Relaxed structures: P63/mmc Zn(0001) on I4/mmm La2BiO2(101)

15 cells of Zn(0001) on 3 of La2BiO2(101), with [11-20] along [1-1-1]; the film is strained by +4.0% and −4.1% in the plane and +0.2% along its normal. The learned potential PET-MAD placed the film on the substrate, for up to three pairs of terminations. DFT then relaxed up to 6 Å on each side of the interface, with the rest of the substrate held and the rest of the film rigid, and the same atoms of each slab alone.

The interface (Bi9La18O18Zn75), relaxed in r2SCAN+rVV10:
120
Lattice="2.0289 7.3502 0 -12.1734 0 0 0 0 35.84" pbc="T T F"
O -10.145 6.862 6.913
O -6.088 6.862 6.913
O -2.03 6.862 6.913
La -10.146 0.541 7.332
La -6.089 0.541 7.332
La -2.031 0.541 7.332
La -10.146 5.131 8.594
La -6.088 5.131 8.594
La -2.03 5.131 8.594
O -8.118 6.286 8.872
O -4.06 6.286 8.872
O -0.002 6.286 8.872
Bi -8.118 2.416 9.44
Bi -4.06 2.416 9.44
Bi -0.002 2.416 9.44
O -10.145 5.722 10.813
O -6.087 5.722 10.813
O -2.029 5.722 10.813
La -8.117 6.881 11.244
La -4.059 6.881 11.244
La -0.001 6.881 11.244
La -10.138 3.888 12.424
La -6.1 3.87 12.382
La -2.024 3.867 12.421
O -8.114 5.058 12.722
O -4.064 5.056 12.699
O 0.001 5.056 12.727
Bi -8.259 1.136 13.789
Bi -4.019 1.12 13.786
Bi 0.125 1.138 13.778
O -6.109 4.418 14.648
O -10.101 4.446 14.741
O -2.058 4.403 14.699
La -4.079 5.625 15.035
La -8.104 5.624 15.086
La 0.002 5.561 15.081
La -6.079 2.755 16.335
La -10.143 2.878 16.539
La -2.06 2.901 16.567
O -0.008 3.842 16.626
O -8.032 3.975 16.791
O -4.159 4.024 16.753
Bi -4.02 0.091 16.953
Bi -8.101 0.158 17.124
Bi -0.092 0.002 17.546
Zn -4.619 4.739 18.66
Zn -7.564 4.231 18.813
Zn -2.222 5.447 19.402
Zn -4.147 7.257 19.439
Zn 0.334 5.901 19.515
Zn -8.153 1.804 19.563
Zn -3.796 0.673 19.691
Zn -10.763 1.303 19.695
Zn -5.677 2.589 19.743
Zn -0.422 3.532 19.691
Zn -9.095 6.058 19.74
Zn -6.573 6.408 19.708
Zn -1.321 1.137 19.762
Zn -3.04 3.074 19.835
Zn -10.021 3.71 19.833
Zn -7.712 0.375 21.874
Zn -5.208 0.936 21.929
Zn -0.012 1.979 21.924
Zn -7.091 2.864 21.939
Zn -3.823 5.836 21.89
Zn -1.234 6.382 21.875
Zn 1.364 6.869 21.9
Zn -8.237 7.245 21.909
Zn -2.634 1.488 22.021
Zn -9.593 2.332 22.03
Zn -4.527 3.418 22
Zn -1.933 3.967 22.022
Zn 0.668 4.422 21.991
Zn -8.921 4.79 22.022
Zn -6.352 5.255 22.005
Zn -3.672 0.43 24.213
Zn -1.102 0.92 24.213
Zn -10.706 1.41 24.213
Zn -8.136 1.9 24.213
Zn -5.566 2.39 24.213
Zn -2.996 2.88 24.213
Zn -0.426 3.37 24.213
Zn -10.03 3.86 24.213
Zn -7.46 4.35 24.213
Zn -4.89 4.84 24.213
Zn -2.32 5.33 24.213
Zn 0.25 5.82 24.213
Zn -9.353 6.31 24.213
Zn -6.783 6.8 24.213
Zn -4.213 7.29 24.213
Zn -7.744 0.457 26.509
Zn -5.174 0.947 26.509
Zn -2.604 1.437 26.509
Zn -0.034 1.927 26.509
Zn -9.637 2.417 26.509
Zn -7.067 2.907 26.509
Zn -4.497 3.397 26.509
Zn -1.927 3.887 26.509
Zn 0.642 4.377 26.509
Zn -8.961 4.867 26.509
Zn -6.391 5.357 26.509
Zn -3.821 5.847 26.509
Zn -1.251 6.337 26.509
Zn 1.319 6.827 26.509
Zn -8.285 7.317 26.509
Zn -3.686 0.419 28.893
Zn -1.116 0.909 28.893
Zn -10.719 1.399 28.893
Zn -8.149 1.889 28.893
Zn -5.58 2.379 28.893
Zn -3.01 2.869 28.893
Zn -0.44 3.359 28.893
Zn -10.043 3.849 28.893
Zn -7.473 4.339 28.893
Zn -4.903 4.829 28.893
Zn -2.333 5.319 28.893
Zn 0.237 5.809 28.893
Zn -9.367 6.299 28.893
Zn -6.797 6.789 28.893
Zn -4.227 7.279 28.893

The strained slab of P63/mmc Zn(0001) alone (Zn75), relaxed in r2SCAN+rVV10:
75
Lattice="2.0289 7.3502 0 -12.1734 0 0 0 0 22.4" pbc="T T F"
Zn -3.721 0.402 6.532
Zn -1.151 0.89 6.527
Zn -10.755 1.38 6.525
Zn -8.185 1.874 6.532
Zn -5.615 2.362 6.541
Zn -3.043 2.853 6.538
Zn -0.471 3.341 6.532
Zn -10.075 3.829 6.532
Zn -7.506 4.322 6.531
Zn -4.933 4.813 6.526
Zn -2.363 5.301 6.535
Zn 0.203 5.791 6.531
Zn -9.402 6.282 6.536
Zn -6.832 6.773 6.531
Zn -4.261 7.26 6.534
Zn -7.766 0.436 8.909
Zn -5.194 0.925 8.91
Zn -2.624 1.414 8.908
Zn -0.054 1.904 8.908
Zn -9.661 2.394 8.907
Zn -7.093 2.888 8.912
Zn -4.521 3.377 8.905
Zn -1.948 3.864 8.908
Zn 0.622 4.354 8.909
Zn -8.982 4.846 8.909
Zn -6.41 5.335 8.904
Zn -3.842 5.825 8.912
Zn -1.272 6.316 8.905
Zn 1.296 6.806 8.908
Zn -8.306 7.297 8.909
Zn -3.688 0.409 11.195
Zn -1.117 0.899 11.195
Zn -10.721 1.389 11.195
Zn -8.151 1.879 11.195
Zn -5.581 2.369 11.195
Zn -3.011 2.859 11.195
Zn -0.441 3.349 11.195
Zn -10.045 3.839 11.195
Zn -7.475 4.329 11.195
Zn -4.905 4.819 11.195
Zn -2.335 5.309 11.195
Zn 0.235 5.799 11.195
Zn -9.368 6.289 11.195
Zn -6.798 6.779 11.195
Zn -4.229 7.269 11.195
Zn -7.759 0.436 13.491
Zn -5.189 0.926 13.491
Zn -2.619 1.416 13.491
Zn -0.049 1.907 13.491
Zn -9.652 2.396 13.491
Zn -7.083 2.886 13.491
Zn -4.513 3.377 13.491
Zn -1.943 3.866 13.491
Zn 0.627 4.356 13.491
Zn -8.976 4.846 13.491
Zn -6.406 5.337 13.491
Zn -3.836 5.827 13.491
Zn -1.266 6.317 13.491
Zn 1.304 6.807 13.491
Zn -8.3 7.297 13.491
Zn -3.701 0.398 15.875
Zn -1.131 0.888 15.875
Zn -10.735 1.378 15.875
Zn -8.165 1.868 15.875
Zn -5.595 2.358 15.875
Zn -3.025 2.848 15.875
Zn -0.455 3.338 15.875
Zn -10.058 3.828 15.875
Zn -7.488 4.319 15.875
Zn -4.918 4.809 15.875
Zn -2.349 5.298 15.875
Zn 0.221 5.788 15.875
Zn -9.382 6.279 15.875
Zn -6.812 6.769 15.875
Zn -4.242 7.259 15.875

The interface (Bi9La18O18Zn75), relaxed in r2SCAN+rVV10:
120
Lattice="2.0289 7.3502 0 -12.1734 0 0 0 0 35.84" pbc="T T F"
Bi -8.119 3.016 7.101
Bi -4.061 3.016 7.101
Bi -0.004 3.016 7.101
O -10.143 6.595 7.22
O -6.085 6.595 7.22
O -2.028 6.595 7.22
La -10.143 0.27 7.402
La -6.085 0.27 7.402
La -2.028 0.27 7.402
La -10.144 5.018 8.899
La -6.087 5.018 8.899
La -2.029 5.018 8.899
O -8.115 6.211 9.256
O -4.057 6.211 9.256
O 0.001 6.211 9.256
Bi -8.114 2.225 10.01
Bi -4.057 2.225 10.01
Bi 0.001 2.225 10.01
O -10.143 5.646 11.239
O -6.085 5.646 11.239
O -2.027 5.646 11.239
La -8.116 6.804 11.512
La -4.058 6.804 11.512
La 0 6.804 11.512
La -6.087 3.87 12.727
La -2.027 3.883 12.739
La -10.135 3.889 12.763
O -8.11 5.002 13.173
O -4.062 5.018 13.152
O 0.011 5.032 13.15
Bi -4.024 1.015 14.138
Bi -8.376 1.017 14.202
Bi 0.238 1.041 14.212
O -6.087 4.421 15.072
O -10.139 4.513 15.141
O -2.016 4.49 15.062
La -4.058 5.543 15.438
La -0.006 5.662 15.389
La -8.086 5.532 15.465
La -6.021 2.58 16.516
La -2.027 2.707 16.589
La -10.185 2.75 16.678
O -4.049 3.654 16.761
O -8.063 3.635 16.911
O -0.04 3.904 16.906
Zn -0.159 4.797 18.782
Zn -2.109 6.916 18.86
Zn -7.926 3.561 19.012
Zn 0.47 7.323 19.169
Zn -11.148 0.539 19.336
Zn -4.631 6.446 19.272
Zn -9.851 5.441 19.375
Zn -7.213 5.979 19.401
Zn -8.571 1.091 19.462
Zn -5.335 4.016 19.527
Zn -2.67 4.48 19.525
Zn -5.997 1.548 19.587
Zn -3.426 1.946 19.569
Zn -0.836 2.449 19.674
Zn -10.404 3.003 19.782
Zn -0.651 6.353 21.643
Zn -7.119 0.483 21.738
Zn -8.362 4.884 21.689
Zn -3.21 5.89 21.747
Zn -10.258 6.864 21.671
Zn -9.719 0.003 21.752
Zn -4.548 0.946 21.78
Zn -2 1.439 21.807
Zn -11.59 1.948 21.849
Zn -6.481 2.97 21.831
Zn -3.905 3.433 21.784
Zn -1.321 3.943 21.827
Zn 1.218 4.462 21.835
Zn -5.799 5.41 21.781
Zn -8.982 2.44 21.852
Zn -1.598 0.023 24.052
Zn -11.201 0.513 24.052
Zn -8.631 1.003 24.052
Zn -6.061 1.493 24.052
Zn -3.491 1.983 24.052
Zn -0.921 2.473 24.052
Zn -10.525 2.963 24.052
Zn -7.955 3.453 24.052
Zn -5.385 3.943 24.052
Zn -2.815 4.433 24.052
Zn -0.245 4.923 24.052
Zn -9.848 5.413 24.052
Zn -7.279 5.903 24.052
Zn -4.709 6.393 24.052
Zn -2.139 6.883 24.052
Zn -7.13 0.485 26.349
Zn -4.56 0.975 26.349
Zn -1.99 1.466 26.349
Zn -11.593 1.955 26.349
Zn -9.023 2.446 26.349
Zn -6.453 2.936 26.349
Zn -3.883 3.426 26.349
Zn -1.313 3.916 26.349
Zn -10.917 4.406 26.349
Zn -8.347 4.896 26.349
Zn -5.777 5.386 26.349
Zn -3.207 5.876 26.349
Zn -0.637 6.366 26.349
Zn -10.241 6.856 26.349
Zn -7.671 7.346 26.349
Zn -1.584 0.033 28.732
Zn -11.188 0.523 28.732
Zn -8.617 1.014 28.732
Zn -6.048 1.503 28.732
Zn -3.478 1.994 28.732
Zn -0.908 2.484 28.732
Zn -10.511 2.974 28.732
Zn -7.941 3.464 28.732
Zn -5.371 3.954 28.732
Zn -2.801 4.444 28.732
Zn -0.231 4.934 28.732
Zn -9.835 5.424 28.732
Zn -7.265 5.914 28.732
Zn -4.695 6.404 28.732
Zn -2.125 6.894 28.732
